Relaxed structures from a DFT study of As on N's site at the I2 stacking fault on (0001) in AlN (P63mc)

They can include metastable forms and reference structures, such as a clean host or a free molecule. Learned potentials proposed many of the starting structures, and made any amorphous part.

A guest at one site (Al120AsN119), relaxed in r2SCAN:
240
Lattice="9.3213 -5.3817 0 0 10.7633 0 -1.5536 -0.8969 24.9637" pbc="T T T"
N 4.661 -2.69 1.854
N 7.77 -2.691 1.861
N 0.001 0 1.864
N 3.107 -0.001 1.861
N 6.215 0 1.855
N 1.553 2.691 1.861
N 4.661 2.691 1.854
N 7.767 2.692 1.861
N 0 5.381 1.854
N 3.108 5.382 1.855
N 6.215 5.381 1.861
N 1.555 8.074 1.861
Al 6.213 -3.586 2.446
Al 4.663 -0.898 2.448
Al 7.768 -0.894 2.448
Al 3.11 1.795 2.446
Al 6.212 1.793 2.448
Al 1.554 4.488 2.448
Al 4.659 4.483 2.448
Al 0 7.173 2.446
Al 3.11 7.175 2.448
Al 1.554 -0.896 2.456
Al 0.001 1.794 2.456
Al 7.769 4.485 2.455
N 6.21 -3.585 4.335
N 4.665 -0.899 4.339
N 7.768 -0.892 4.339
N 3.112 1.797 4.335
N 6.21 1.792 4.339
N 1.554 4.49 4.339
N 4.657 4.482 4.339
N 0 7.17 4.335
N 3.112 7.173 4.339
N 1.554 -0.897 4.355
N 0 1.794 4.355
N 7.769 4.485 4.355
Al 4.66 -2.69 4.94
Al 7.758 -2.684 4.925
Al 0 0 4.948
Al 3.119 0.006 4.925
Al 6.215 0 4.939
Al 1.564 2.698 4.925
Al 4.662 2.692 4.94
Al 7.767 2.679 4.925
Al 0 5.38 4.94
Al 3.107 5.382 4.939
Al 6.204 5.387 4.925
Al 1.555 8.06 4.925
N 4.658 -2.689 6.835
N 7.75 -2.678 6.811
N 3.127 0.009 6.811
N 6.215 0 6.834
N 1.572 2.704 6.811
N 4.664 2.693 6.835
N 7.766 2.669 6.811
N 0 5.379 6.835
N 3.108 5.382 6.834
N 6.195 5.391 6.811
N 1.556 8.051 6.811
N 0 0 6.869
Al 6.212 -3.586 7.43
Al 1.599 -0.923 7.37
Al 4.666 -0.897 7.434
Al 7.766 -0.892 7.434
Al 0 1.847 7.37
Al 3.11 1.796 7.43
Al 6.212 1.79 7.434
Al 1.557 4.489 7.434
Al 4.656 4.485 7.434
Al 7.723 4.459 7.37
Al 0 7.173 7.43
Al 3.11 7.171 7.434
N 1.611 -0.929 9.242
N 0 1.86 9.242
N 7.711 4.452 9.242
N 6.218 -3.589 9.331
N 4.667 -0.899 9.33
N 7.767 -0.891 9.33
N 3.104 1.792 9.331
N 6.21 1.79 9.33
N 1.555 4.491 9.33
N 4.655 4.483 9.33
N 0 7.179 9.331
N 3.112 7.172 9.33
Al 0 0 9.529
Al 4.661 -2.691 9.93
Al 7.766 -2.686 9.931
Al 3.112 0 9.931
Al 6.215 0 9.928
Al 1.556 2.696 9.931
Al 4.661 2.691 9.93
Al 7.765 2.687 9.931
Al 0 5.382 9.93
Al 3.108 5.382 9.928
Al 6.21 5.381 9.931
Al 1.557 8.069 9.931
N 4.646 -2.682 11.845
As 0 0 11.794
N 6.215 0 11.838
N 4.676 2.7 11.845
N 0 5.364 11.845
N 3.107 5.382 11.838
N 7.712 -2.612 11.851
N 3.203 0.009 11.851
N 7.728 2.603 11.851
N 1.61 2.769 11.851
N 6.119 5.391 11.851
N 1.594 7.985 11.851
Al 3.096 -1.787 12.459
Al 6.169 -1.754 12.46
Al 7.757 0.838 12.46
Al 4.718 0.917 12.46
Al 0 3.575 12.459
Al 3.154 3.627 12.46
Al 6.226 3.595 12.459
Al 1.565 6.219 12.46
Al 4.604 6.299 12.46
Al 7.51 -4.335 12.565
Al 1.812 1.046 12.565
Al 0 8.671 12.565
N 7.712 -4.452 14.449
N 3.098 -1.788 14.37
N 6.193 -1.786 14.377
N 1.61 0.929 14.449
N 4.678 0.912 14.377
N 7.772 0.875 14.377
N 0 3.577 14.37
N 3.129 3.595 14.377
N 6.224 3.593 14.37
N 1.55 6.257 14.377
N 4.644 6.293 14.377
N 0 8.905 14.449
Al 6.17 -3.562 15.032
Al 1.552 -0.896 14.981
Al 4.649 -0.883 14.983
Al 7.762 -0.914 14.983
Al 0 1.791 14.981
Al 3.152 1.82 15.032
Al 6.233 1.798 14.983
Al 1.56 4.467 14.983
Al 4.673 4.499 14.983
Al 7.77 4.486 14.981
Al 0 7.124 15.032
Al 3.089 7.179 14.983
N 6.196 -3.577 16.91
N 1.553 -0.897 16.881
N 4.656 -0.89 16.88
N 7.765 -0.904 16.88
N 0 1.793 16.881
N 3.127 1.805 16.91
N 6.223 1.795 16.88
N 1.557 4.477 16.88
N 4.666 4.491 16.88
N 7.769 4.485 16.88
N 0 7.154 16.91
N 3.099 7.177 16.88
Al 7.764 -4.482 17.467
Al 3.104 -1.792 17.474
Al 6.208 -1.786 17.485
Al 1.558 0.899 17.467
Al 4.672 0.899 17.485
Al 7.765 0.887 17.485
Al 0 3.583 17.474
Al 3.115 3.596 17.485
Al 6.219 3.59 17.474
Al 1.557 6.269 17.485
Al 4.651 6.281 17.485
Al 0 8.965 17.467
N 7.767 -4.484 19.365
N 3.108 -1.794 19.369
N 6.213 -1.79 19.375
N 1.555 0.898 19.365
N 4.665 0.897 19.375
N 7.766 0.894 19.375
N 0 3.588 19.369
N 3.109 3.592 19.375
N 6.214 3.588 19.368
N 1.557 6.276 19.375
N 4.657 6.278 19.375
N 0 8.968 19.365
Al 6.214 -3.588 19.958
Al 1.553 -0.896 19.956
Al 4.66 -0.896 19.966
Al 7.769 -0.898 19.966
Al 0 1.792 19.956
Al 3.108 1.794 19.958
Al 6.216 1.795 19.966
Al 1.554 4.483 19.966
Al 4.663 4.485 19.966
Al 7.769 4.486 19.957
Al 0 7.175 19.958
Al 3.107 7.177 19.966
N 6.215 -3.588 21.853
N 1.553 -0.897 21.851
N 4.66 -0.897 21.857
N 7.769 -0.897 21.858
N 0 1.793 21.851
N 3.107 1.794 21.853
N 6.215 1.795 21.857
N 1.554 4.484 21.857
N 4.663 4.485 21.857
N 7.768 4.485 21.852
N 0 7.176 21.853
N 3.107 7.176 21.858
Al 7.768 -4.485 22.444
Al 3.106 -1.793 22.446
Al 6.214 -1.795 22.445
Al 1.553 0.897 22.444
Al 4.661 0.898 22.445
Al 7.769 0.898 22.446
Al 0.001 3.586 22.446
Al 3.108 3.587 22.445
Al 6.216 3.589 22.447
Al 1.553 6.279 22.445
Al 4.662 6.279 22.446
Al 0 8.97 22.444
N 7.768 -4.485 24.338
N 3.106 -1.793 24.338
N 6.214 -1.795 24.338
N 1.553 0.897 24.338
N 4.662 0.898 24.338
N 7.769 0.898 24.34
N 0.001 3.586 24.338
N 3.108 3.588 24.338
N 6.216 3.589 24.34
N 1.553 6.279 24.338
N 4.662 6.279 24.34
N 0 8.97 24.338
Al 6.216 -3.588 24.931
Al 1.553 -0.897 24.93
Al 4.661 -0.897 24.927
Al 7.768 -0.897 24.927
Al 0 1.793 24.93
Al 3.108 1.794 24.927
Al 6.215 1.795 24.931
Al 1.554 4.485 24.927
Al 4.662 4.484 24.931
Al 7.769 4.485 24.933
Al 0.001 7.177 24.931
Al 3.107 7.176 24.927

A guest at one site (Al120AsN119), relaxed in r2SCAN:
240
Lattice="9.3213 -5.3817 0 0 10.7633 0 -1.5536 -0.8969 24.9637" pbc="T T T"
N 4.662 -2.689 1.866
N 7.77 -2.691 1.866
N 0.001 0.001 1.866
N 3.108 0.001 1.866
N 6.214 0 1.864
N 1.555 2.691 1.866
N 4.66 2.691 1.864
N 7.768 2.691 1.866
N 0.002 5.382 1.866
N 3.108 5.382 1.864
N 6.214 5.382 1.866
N 1.554 8.074 1.866
Al 6.215 -3.588 2.455
Al 1.555 -0.896 2.458
Al 4.662 -0.896 2.457
Al 7.769 -0.897 2.454
Al 0.001 1.794 2.458
Al 3.108 1.794 2.458
Al 6.214 1.794 2.455
Al 1.555 4.485 2.457
Al 4.661 4.485 2.455
Al 7.768 4.485 2.457
Al 0.001 7.176 2.455
Al 3.108 7.176 2.454
N 6.215 -3.588 4.346
N 7.769 -0.897 4.346
N 6.214 1.794 4.346
N 4.661 4.485 4.346
N 0.001 7.177 4.346
N 3.108 7.176 4.346
N 1.554 -0.897 4.352
N 4.663 -0.897 4.351
N 0.001 1.795 4.352
N 3.108 1.795 4.351
N 1.554 4.487 4.351
N 7.767 4.484 4.35
Al 4.662 -2.693 4.939
Al 7.766 -2.689 4.94
Al -0.001 0 4.94
Al 3.109 0 4.94
Al 6.218 0.001 4.939
Al 1.554 2.693 4.94
Al 4.664 2.693 4.941
Al 7.768 2.688 4.939
Al -0.002 5.384 4.939
Al 3.11 5.384 4.939
Al 6.212 5.383 4.939
Al 1.554 8.07 4.94
N 4.663 -2.696 6.83
N 7.765 -2.688 6.833
N -0.003 -0.002 6.834
N 3.112 -0.002 6.834
N 6.221 0.002 6.831
N 1.554 2.696 6.834
N 4.665 2.693 6.833
N 7.766 2.685 6.83
N -0.003 5.387 6.83
N 3.112 5.387 6.831
N 6.209 5.383 6.83
N 1.554 8.069 6.833
Al 6.216 -3.59 7.432
Al 1.554 -0.901 7.416
Al 4.674 -0.904 7.412
Al 7.771 -0.896 7.432
Al -0.003 1.797 7.416
Al 3.112 1.797 7.416
Al 6.214 1.792 7.432
Al 1.554 4.5 7.412
Al 4.659 4.486 7.432
Al 7.756 4.478 7.412
Al -0.001 7.178 7.432
Al 3.11 7.178 7.432
N 6.221 -3.594 9.329
N 1.554 -0.897 9.307
N 4.689 -0.912 9.297
N 7.777 -0.898 9.329
N 0 1.795 9.307
N 3.109 1.795 9.307
N 6.209 1.788 9.329
N 1.554 4.516 9.297
N 4.653 4.484 9.329
N 7.742 4.47 9.297
N -0.002 7.184 9.329
N 3.111 7.184 9.329
Al 4.67 -2.693 9.924
Al 7.773 -2.693 9.926
Al -0.032 -0.018 9.854
Al 3.141 -0.018 9.854
Al 6.221 -0.006 9.924
Al 1.554 2.729 9.854
Al 4.657 2.689 9.927
Al 7.76 2.689 9.924
Al 0.003 5.391 9.924
Al 3.105 5.391 9.924
Al 6.209 5.376 9.924
Al 1.554 8.078 9.926
N -0.046 -0.027 11.743
N 3.155 -0.027 11.743
N 1.554 2.745 11.743
N 4.67 -2.692 11.833
N 7.773 -2.693 11.84
N 6.22 -0.006 11.833
N 4.657 2.689 11.841
N 7.76 2.69 11.833
N 0.004 5.39 11.833
N 3.105 5.39 11.833
N 6.209 5.375 11.833
N 1.554 8.078 11.84
Al 1.554 0.897 12.098
Al 7.764 -4.487 12.442
Al 3.112 -1.796 12.442
Al 4.666 0.894 12.442
Al 7.768 0.897 12.439
Al 0.001 3.593 12.442
Al 3.107 3.593 12.442
Al 4.661 6.279 12.439
Al -0.004 8.968 12.442
Al 6.217 -1.795 12.451
Al 6.212 3.587 12.451
Al 1.554 6.282 12.451
As 1.554 0.897 14.34
N 7.768 0.897 14.347
N 4.661 6.279 14.347
N 7.672 -4.479 14.363
N 3.151 -1.88 14.363
N 6.201 -1.786 14.368
N 4.758 0.903 14.363
N 6.228 3.596 14.368
N -0.053 3.669 14.363
N 3.161 3.669 14.363
N 1.554 6.263 14.368
N -0.043 8.883 14.363
Al 6.156 -3.573 14.974
Al 4.649 -0.89 14.982
Al 7.726 -0.853 14.974
Al 6.274 1.809 14.974
Al 1.554 4.471 14.982
Al 4.703 4.528 14.974
Al 7.781 4.492 14.982
Al -0.016 7.117 14.974
Al 3.124 7.117 14.974
Al 1.554 -1.209 15.073
Al -0.27 1.95 15.073
Al 3.378 1.95 15.073
N 6.2 -3.582 16.878
N 1.554 -0.968 16.942
N 4.655 -0.893 16.884
N 7.756 -0.887 16.878
N -0.061 1.83 16.942
N 3.169 1.83 16.942
N 6.23 1.799 16.878
N 1.554 4.478 16.884
N 4.673 4.495 16.878
N 7.774 4.488 16.884
N -0.002 7.16 16.878
N 3.11 7.16 16.878
Al 1.554 0.897 17.397
Al 7.741 -4.489 17.506
Al 3.125 -1.816 17.506
Al 6.211 -1.791 17.477
Al 4.689 0.893 17.506
Al 7.768 0.897 17.486
Al -0.01 3.614 17.506
Al 3.118 3.614 17.506
Al 6.219 3.59 17.477
Al 1.554 6.274 17.477
Al 4.661 6.279 17.486
Al -0.017 8.948 17.506
N 1.554 0.897 19.33
N 7.756 -4.491 19.391
N 3.119 -1.801 19.391
N 6.217 -1.795 19.373
N 4.674 0.891 19.391
N 7.768 0.897 19.378
N 0 3.602 19.391
N 3.108 3.602 19.391
N 6.212 3.587 19.373
N 1.554 6.282 19.373
N 4.661 6.279 19.378
N -0.011 8.962 19.391
Al 1.554 -0.892 19.947
Al 0.005 1.791 19.947
Al 3.103 1.791 19.947
Al 6.211 -3.585 19.977
Al 4.668 -0.9 19.979
Al 7.765 -0.895 19.977
Al 6.218 1.796 19.977
Al 1.554 4.492 19.979
Al 4.665 4.487 19.977
Al 7.762 4.481 19.979
Al 0.001 7.172 19.977
Al 3.108 7.172 19.977
N 1.554 -0.894 21.848
N 0.003 1.793 21.848
N 3.106 1.793 21.848
N 6.213 -3.586 21.867
N 4.663 -0.898 21.868
N 7.766 -0.896 21.867
N 6.217 1.796 21.867
N 1.554 4.487 21.868
N 4.664 4.486 21.867
N 7.767 4.484 21.868
N 0.001 7.173 21.867
N 3.107 7.173 21.867
Al 7.771 -4.483 22.449
Al 3.105 -1.792 22.449
Al 1.554 0.897 22.445
Al 4.659 0.899 22.449
Al 0 3.585 22.449
Al 3.108 3.585 22.449
Al 0.003 8.971 22.449
Al 6.214 -1.793 22.46
Al 7.768 0.897 22.459
Al 6.216 3.588 22.46
Al 1.554 6.278 22.46
Al 4.661 6.279 22.459
N 7.77 -4.484 24.344
N 3.106 -1.793 24.343
N 1.554 0.897 24.34
N 4.66 0.898 24.343
N 7.769 0.897 24.349
N 0 3.586 24.343
N 3.108 3.587 24.343
N 4.661 6.279 24.349
N 0.002 8.971 24.344
N 6.215 -1.794 24.35
N 6.215 3.588 24.35
N 1.554 6.279 24.35
Al 3.108 -3.586 24.937
Al 6.216 -3.588 24.938
Al -1.551 -0.896 24.936
Al 1.554 -0.896 24.936
Al 4.66 -0.896 24.935
Al 0.002 1.794 24.936
Al 3.107 1.794 24.935
Al 6.214 1.794 24.938
Al -1.552 4.484 24.937
Al 1.554 4.483 24.935
Al 4.66 4.484 24.937
Al 0.001 7.177 24.938

A guest at one site (Al120AsN119), relaxed in r2SCAN:
240
Lattice="9.3213 -5.3817 0 0 10.7633 0 -1.5536 -0.8969 24.9637" pbc="T T T"
N 4.661 -2.697 1.847
N 7.763 -2.688 1.847
N -0.004 -0.003 1.841
N 6.219 -0.003 1.841
N 7.773 2.693 1.847
N -0.005 5.384 1.847
N 3.108 5.386 1.841
N 6.22 5.383 1.847
N 1.554 8.066 1.847
N 3.108 -0.002 1.86
N 1.553 2.691 1.86
N 4.662 2.691 1.86
Al 6.215 -3.588 2.447
Al 1.544 -0.905 2.431
Al 4.672 -0.905 2.431
Al 7.768 -0.898 2.448
Al -0.011 1.788 2.431
Al 3.108 1.793 2.448
Al 6.226 1.788 2.431
Al 1.553 4.497 2.431
Al 4.662 4.497 2.431
Al 7.768 4.484 2.448
Al 0 7.175 2.447
Al 3.108 7.175 2.448
N 6.215 -3.588 4.341
N 1.536 -0.911 4.317
N 4.679 -0.911 4.317
N 7.768 -0.897 4.344
N -0.02 1.784 4.317
N 6.236 1.784 4.317
N 1.551 4.507 4.317
N 4.664 4.507 4.317
N 7.769 4.484 4.344
N 0 7.175 4.341
N 3.108 7.174 4.344
N 3.108 1.793 4.361
Al 4.663 -2.697 4.94
Al 7.763 -2.69 4.94
Al 0.002 0 4.94
Al 3.108 -0.049 4.869
Al 6.213 0 4.94
Al 1.512 2.714 4.869
Al 4.703 2.714 4.869
Al 7.774 2.691 4.94
Al -0.003 5.385 4.94
Al 3.108 5.379 4.94
Al 6.219 5.385 4.94
Al 1.552 8.066 4.94
N 3.108 -0.062 6.736
N 1.501 2.721 6.736
N 4.714 2.721 6.736
N 4.659 -2.703 6.835
N 7.759 -2.684 6.835
N 0.016 0.008 6.847
N 6.2 0.008 6.847
N 7.777 2.698 6.835
N -0.01 5.385 6.835
N 3.108 5.364 6.847
N 6.226 5.385 6.835
N 1.556 8.06 6.835
Al 3.108 1.793 7.046
Al 6.215 -3.588 7.433
Al 1.568 -0.907 7.436
Al 4.648 -0.907 7.436
Al 7.757 -0.891 7.437
Al -0.001 1.81 7.436
Al 6.216 1.81 7.436
Al 1.539 4.477 7.436
Al 4.676 4.477 7.436
Al 7.779 4.49 7.437
Al 0.001 7.175 7.433
Al 3.108 7.162 7.437
N 6.215 -3.589 9.333
N 1.527 -0.989 9.345
N 4.688 -0.989 9.345
N 7.744 -0.883 9.34
N -0.091 1.816 9.345
As 3.108 1.793 9.312
N 6.307 1.815 9.345
N 7.793 4.498 9.34
N 1.489 4.553 9.345
N 4.727 4.553 9.345
N 3.108 7.146 9.34
N 0.001 7.175 9.333
Al 4.668 -2.755 9.943
Al 7.71 -2.666 9.943
Al 0.024 0.013 9.933
Al 6.191 0.013 9.933
Al 7.827 2.716 9.943
Al -0.051 5.419 9.943
Al 3.108 5.354 9.933
Al 6.267 5.419 9.943
Al 1.547 8.008 9.943
Al 3.108 -0.3 10.071
Al 1.295 2.84 10.071
Al 4.92 2.84 10.071
N 0.015 0.008 11.848
N 6.2 0.008 11.848
N 3.108 5.364 11.848
N 4.656 -2.716 11.861
N 7.75 -2.675 11.861
N 3.108 -0.068 11.948
N 1.496 2.724 11.948
N 4.719 2.724 11.948
N 7.786 2.707 11.861
N -0.023 5.388 11.861
N 6.238 5.388 11.861
N 1.559 8.048 11.861
Al 7.784 -4.472 12.464
Al 3.108 -1.85 12.524
Al 6.195 -1.788 12.464
Al 1.556 0.897 12.477
Al 4.659 0.897 12.477
Al 7.753 0.91 12.464
Al -0.047 3.615 12.524
Al 3.108 3.585 12.477
Al 6.263 3.615 12.524
Al 1.55 6.257 12.464
Al 4.665 6.257 12.465
Al 0.02 8.975 12.464
N 7.776 -4.48 14.374
N 3.108 -1.818 14.412
N 6.206 -1.791 14.374
N 1.555 0.896 14.388
N 4.661 0.896 14.388
N 7.761 0.902 14.374
N -0.02 3.599 14.412
N 3.108 3.586 14.388
N 6.235 3.599 14.412
N 1.553 6.268 14.374
N 4.663 6.268 14.374
N 0.01 8.972 14.374
Al 6.215 -3.589 14.977
Al 1.558 -0.898 14.991
Al 4.657 -0.898 14.991
Al 7.751 -0.888 14.995
Al 0.002 1.797 14.991
Al 3.108 1.793 14.99
Al 6.213 1.797 14.991
Al 1.551 4.48 14.991
Al 4.664 4.48 14.991
Al 7.786 4.494 14.995
Al 0.001 7.175 14.977
Al 3.108 7.154 14.995
N 6.215 -3.589 16.873
N 1.555 -0.898 16.882
N 4.66 -0.898 16.882
N 7.761 -0.894 16.884
N 0.001 1.794 16.882
N 3.108 1.793 16.883
N 6.215 1.794 16.882
N 1.553 4.483 16.882
N 4.662 4.483 16.882
N 7.776 4.488 16.884
N 0.001 7.175 16.873
N 3.108 7.166 16.884
Al 7.769 -4.482 17.473
Al 3.107 -1.798 17.469
Al 6.212 -1.796 17.473
Al 1.554 0.896 17.472
Al 4.661 0.896 17.472
Al 7.768 0.899 17.472
Al -0.003 3.589 17.469
Al 3.107 3.587 17.472
Al 6.218 3.589 17.469
Al 1.552 6.276 17.473
Al 4.664 6.276 17.472
Al 0.004 8.968 17.473
N 7.768 -4.484 19.364
N 3.107 -1.795 19.362
N 6.214 -1.796 19.364
N 1.554 0.896 19.364
N 4.661 0.896 19.364
N 7.769 0.897 19.364
N 0 3.587 19.362
N 3.107 3.587 19.364
N 6.216 3.588 19.362
N 1.553 6.277 19.364
N 4.663 6.278 19.364
N 0.001 8.968 19.364
Al 6.215 -3.589 19.956
Al 1.555 -0.898 19.955
Al 4.66 -0.898 19.954
Al 7.768 -0.897 19.953
Al 0.001 1.794 19.955
Al 3.107 1.793 19.955
Al 6.214 1.794 19.953
Al 1.553 4.483 19.954
Al 4.661 4.483 19.953
Al 7.769 4.485 19.954
Al 0 7.175 19.956
Al 3.108 7.175 19.953
N 6.215 -3.589 21.847
N 1.554 -0.897 21.848
N 4.66 -0.897 21.847
N 7.769 -0.898 21.845
N 0.001 1.793 21.848
N 3.107 1.793 21.848
N 6.214 1.793 21.845
N 1.554 4.483 21.847
N 4.661 4.484 21.845
N 7.769 4.485 21.847
N 0 7.176 21.847
N 3.108 7.175 21.845
Al 7.769 -4.485 22.439
Al 3.107 -1.795 22.439
Al 6.215 -1.795 22.435
Al 1.554 0.896 22.44
Al 4.661 0.897 22.438
Al 7.768 0.896 22.436
Al 0 3.587 22.439
Al 3.108 3.587 22.438
Al 6.215 3.587 22.435
Al 1.554 6.278 22.435
Al 4.661 6.278 22.436
Al 0.001 8.969 22.439
N 7.768 -4.484 24.332
N 3.106 -1.795 24.332
N 6.215 -1.795 24.325
N 1.554 0.896 24.335
N 4.661 0.897 24.331
N 7.768 0.896 24.326
N -0.001 3.586 24.332
N 3.109 3.586 24.331
N 6.214 3.587 24.325
N 1.554 6.278 24.325
N 4.661 6.278 24.326
N 0.002 8.968 24.332
Al 6.212 -3.587 24.919
Al 1.554 -0.898 24.926
Al 4.663 -0.899 24.916
Al 7.765 -0.896 24.92
Al 0 1.793 24.926
Al 3.108 1.793 24.925
Al 6.217 1.795 24.919
Al 1.554 4.486 24.916
Al 4.664 4.485 24.919
Al 7.766 4.483 24.917
Al 0.001 7.172 24.919
Al 3.107 7.172 24.92

A guest at one site (Al120AsN119), relaxed in r2SCAN:
240
Lattice="9.3213 -5.3817 0 0 10.7633 0 -1.5536 -0.8969 24.9637" pbc="T T T"
N 4.661 -2.691 1.878
N 7.768 -2.691 1.877
N 0 0 1.879
N 3.107 0.001 1.872
N 6.215 0.001 1.872
N 1.555 2.69 1.872
N 4.661 2.691 1.868
N 7.767 2.69 1.871
N 0 5.382 1.878
N 3.109 5.382 1.872
N 6.213 5.381 1.871
N 1.554 8.073 1.877
Al 6.214 -3.589 2.466
Al 1.554 -0.896 2.467
Al 4.661 -0.895 2.464
Al 7.767 -0.897 2.466
Al 0.001 1.794 2.467
Al 3.108 1.794 2.464
Al 6.214 1.794 2.463
Al 1.555 4.484 2.464
Al 4.661 4.484 2.463
Al 7.766 4.484 2.464
Al -0.001 7.176 2.466
Al 3.107 7.175 2.466
N 6.214 -3.589 4.356
N 1.554 -0.897 4.358
N 4.661 -0.897 4.356
N 7.768 -0.897 4.358
N 0 1.794 4.358
N 3.108 1.794 4.356
N 6.214 1.794 4.356
N 1.554 4.485 4.356
N 4.661 4.485 4.356
N 7.767 4.484 4.356
N 0 7.176 4.356
N 3.107 7.176 4.358
Al 4.662 -2.691 4.947
Al 7.767 -2.691 4.948
Al -0.001 -0.001 4.947
Al 3.108 0 4.947
Al 6.215 0 4.948
Al 1.554 2.691 4.947
Al 4.661 2.691 4.947
Al 7.768 2.69 4.948
Al 0 5.383 4.947
Al 3.107 5.382 4.948
Al 6.214 5.382 4.948
Al 1.553 8.072 4.948
N 4.663 -2.691 6.838
N 7.766 -2.692 6.839
N -0.003 -0.002 6.84
N 3.107 -0.001 6.838
N 6.217 -0.001 6.84
N 1.553 2.692 6.838
N 4.662 2.692 6.838
N 7.769 2.689 6.839
N 0.001 5.383 6.838
N 3.107 5.385 6.84
N 6.214 5.383 6.839
N 1.552 8.072 6.839
Al 6.214 -3.588 7.437
Al 1.552 -0.898 7.428
Al 4.663 -0.898 7.428
Al 7.773 -0.9 7.43
Al -0.002 1.793 7.428
Al 3.107 1.794 7.425
Al 6.216 1.793 7.429
Al 1.553 4.487 7.428
Al 4.661 4.487 7.429
Al 7.763 4.482 7.43
Al 0 7.175 7.437
Al 3.107 7.181 7.43
N 6.214 -3.588 9.333
N 1.549 -0.897 9.319
N 4.665 -0.897 9.319
N 7.78 -0.904 9.321
N -0.002 1.79 9.319
N 3.107 1.794 9.314
N 6.217 1.79 9.319
N 1.556 4.489 9.319
N 4.659 4.488 9.319
N 7.756 4.478 9.321
N 0 7.175 9.333
N 3.107 7.189 9.321
Al 4.662 -2.686 9.926
Al 7.772 -2.694 9.925
Al -0.013 -0.008 9.901
Al 3.107 -0.002 9.9
Al 6.227 -0.008 9.901
Al 1.552 2.692 9.9
Al 4.663 2.692 9.9
Al 7.764 2.687 9.926
Al 0.005 5.38 9.926
Al 3.107 5.397 9.901
Al 6.209 5.38 9.926
Al 1.553 8.078 9.925
N 4.662 -2.68 11.835
N 7.776 -2.698 11.835
N -0.027 -0.016 11.797
N 3.107 0 11.802
N 6.242 -0.016 11.797
N 1.554 2.691 11.802
N 4.661 2.691 11.802
N 7.759 2.684 11.835
N 0.01 5.378 11.835
N 3.107 5.413 11.797
N 6.204 5.378 11.835
N 1.552 8.083 11.835
Al 7.761 -4.494 12.438
Al 3.107 -1.783 12.444
Al 6.225 -1.796 12.439
Al 1.522 0.878 12.364
Al 4.692 0.878 12.364
Al 7.775 0.888 12.439
Al 0.01 3.582 12.444
Al 3.107 3.624 12.364
Al 6.205 3.582 12.444
Al 1.558 6.289 12.439
Al 4.657 6.289 12.439
Al -0.011 8.968 12.438
N 1.508 0.871 14.245
N 4.706 0.871 14.245
N 3.107 3.64 14.245
N 7.76 -4.497 14.347
N 6.229 -1.795 14.347
N 7.776 0.885 14.347
N 1.56 6.292 14.347
N 4.655 6.292 14.347
N -0.014 8.968 14.347
N 3.107 -1.776 14.362
N 0.016 3.579 14.362
N 6.198 3.579 14.362
Al 3.107 1.794 14.615
Al 6.214 -3.588 14.951
Al 1.539 -0.89 14.954
Al 4.675 -0.89 14.954
Al 7.781 -0.905 14.965
Al -0.001 1.778 14.954
Al 6.216 1.778 14.954
Al 1.567 4.494 14.954
Al 4.647 4.494 14.954
Al 7.754 4.477 14.965
Al 0 7.175 14.951
Al 3.107 7.191 14.965
N 6.214 -3.588 16.849
N 0 7.175 16.849
N 1.49 -0.967 16.864
N 4.724 -0.967 16.864
N 7.791 -0.91 16.87
N -0.093 1.774 16.864
As 3.107 1.794 16.858
N 6.307 1.774 16.864
N 7.745 4.471 16.87
N 1.525 4.575 16.864
N 4.69 4.575 16.864
N 3.107 7.202 16.87
Al 7.707 -4.505 17.465
Al 3.107 -1.766 17.464
Al 6.262 -1.836 17.465
Al 7.828 0.876 17.465
Al 0.024 3.574 17.464
Al 6.19 3.574 17.464
Al 1.541 6.341 17.465
Al 4.673 6.341 17.465
Al -0.048 8.927 17.465
Al 1.285 0.742 17.585
Al 4.93 0.742 17.585
Al 3.107 3.898 17.585
N 7.753 -4.491 19.37
N 3.107 -1.783 19.372
N 6.227 -1.804 19.37
N 1.492 0.861 19.447
N 4.722 0.861 19.447
N 7.783 0.891 19.37
N 0.009 3.582 19.372
N 6.205 3.582 19.372
N 3.107 3.659 19.447
N 1.551 6.295 19.37
N 4.663 6.295 19.37
N -0.013 8.96 19.37
Al 3.107 1.794 19.903
Al 6.214 -3.588 19.978
Al 1.543 -0.926 20.002
Al 4.671 -0.926 20.002
Al 7.774 -0.901 19.967
Al -0.03 1.799 20.002
Al 6.244 1.799 20.002
Al 1.534 4.508 20.002
Al 4.68 4.508 20.002
Al 7.762 4.481 19.967
Al 0 7.176 19.978
Al 3.107 7.183 19.967
N 3.107 1.794 21.83
N 6.214 -3.588 21.87
N 1.553 -0.912 21.885
N 4.661 -0.912 21.885
N 7.766 -0.896 21.864
N -0.013 1.801 21.885
N 6.228 1.801 21.885
N 1.541 4.493 21.885
N 4.673 4.493 21.885
N 7.77 4.486 21.864
N 0 7.176 21.87
N 3.107 7.174 21.864
Al 1.557 0.899 22.442
Al 4.658 0.899 22.442
Al 3.107 3.584 22.442
Al 7.763 -4.488 22.47
Al 3.107 -1.802 22.474
Al 6.219 -1.796 22.469
Al 7.772 0.894 22.469
Al -0.007 3.592 22.474
Al 6.221 3.592 22.474
Al 1.554 6.284 22.469
Al 4.661 6.284 22.469
Al -0.005 8.967 22.47
N 1.555 0.898 24.342
N 4.659 0.898 24.342
N 3.107 3.586 24.342
N 7.765 -4.487 24.359
N 3.107 -1.796 24.361
N 6.218 -1.795 24.359
N 7.77 0.894 24.359
N -0.002 3.589 24.361
N 6.216 3.589 24.361
N 1.555 6.282 24.359
N 4.66 6.282 24.359
N -0.003 8.969 24.359
Al 1.553 -0.894 24.942
Al 4.661 -0.894 24.942
Al 0.002 1.792 24.942
Al 3.107 1.794 24.938
Al 6.212 1.792 24.942
Al 1.556 4.484 24.942
Al 4.658 4.484 24.942
Al 3.107 -3.587 24.953
Al 6.214 -3.588 24.951
Al -1.553 4.484 24.953
Al 7.767 4.484 24.954
Al 0 7.176 24.951
